Relaxed structures from a DFT study of the gas-phase insertion Si(CH3)3(N(CH3)2) + SiF2 → CH3N(CH3)Si(CH3)2SiF2CH3

They can include metastable forms and fragments. Learned potentials proposed many of the starting structures.

A free molecule (5 C, 2 F, 15 H, 1 N and 2 Si atoms, singlet), relaxed in ωB97X-D3(BJ):
25
pbc="F F F"
C 2.287 -0.77 0.757
H 2.418 -1.46 1.61
H 2.563 0.237 1.102
H 3.009 -1.072 -0.029
N 0.912 -0.793 0.293
C 0.477 -2.116 -0.116
H -0.57 -2.096 -0.457
H 0.541 -2.829 0.727
H 1.085 -2.527 -0.947
Si 0.179 0.587 -0.456
C 0.747 2.148 0.405
H 0.62 2.08 1.496
H 1.805 2.37 0.192
H 0.15 3.001 0.045
C 0.52 0.727 -2.294
H 0.186 -0.176 -2.829
H -0.014 1.589 -2.727
H 1.597 0.861 -2.487
Si -2.116 0.332 -0.112
C -2.627 -0.188 1.59
H -2.174 -1.16 1.842
H -3.722 -0.279 1.664
H -2.285 0.547 2.335
F -2.733 -0.735 -1.153
F -2.853 1.724 -0.453

The reactants' complex (5 C, 2 F, 15 H, 1 N and 2 Si atoms, singlet), relaxed in ωB97X-D3(BJ):
25
pbc="F F F"
C 1.327 -1.543 0.056
H 2.021 -1.168 0.821
H 1.744 -1.337 -0.944
H 1.227 -2.629 0.188
N 0.003 -0.905 0.229
C -1.006 -1.6 -0.6
H -1.155 -2.618 -0.212
H -1.964 -1.07 -0.544
H -0.676 -1.654 -1.65
Si 0.071 0.874 -0.14
C -1.471 1.684 0.504
H -1.48 2.734 0.167
H -2.388 1.2 0.136
H -1.506 1.674 1.603
C 1.589 1.571 0.678
H 2.521 1.221 0.211
H 1.565 2.67 0.59
H 1.612 1.317 1.749
C 0.181 1.065 -1.995
H -0.747 0.756 -2.5
H 0.348 2.128 -2.233
H 1.018 0.496 -2.429
F -0.326 -2.762 2.11
Si -0.446 -1.123 2.247
F -2.061 -0.983 1.955
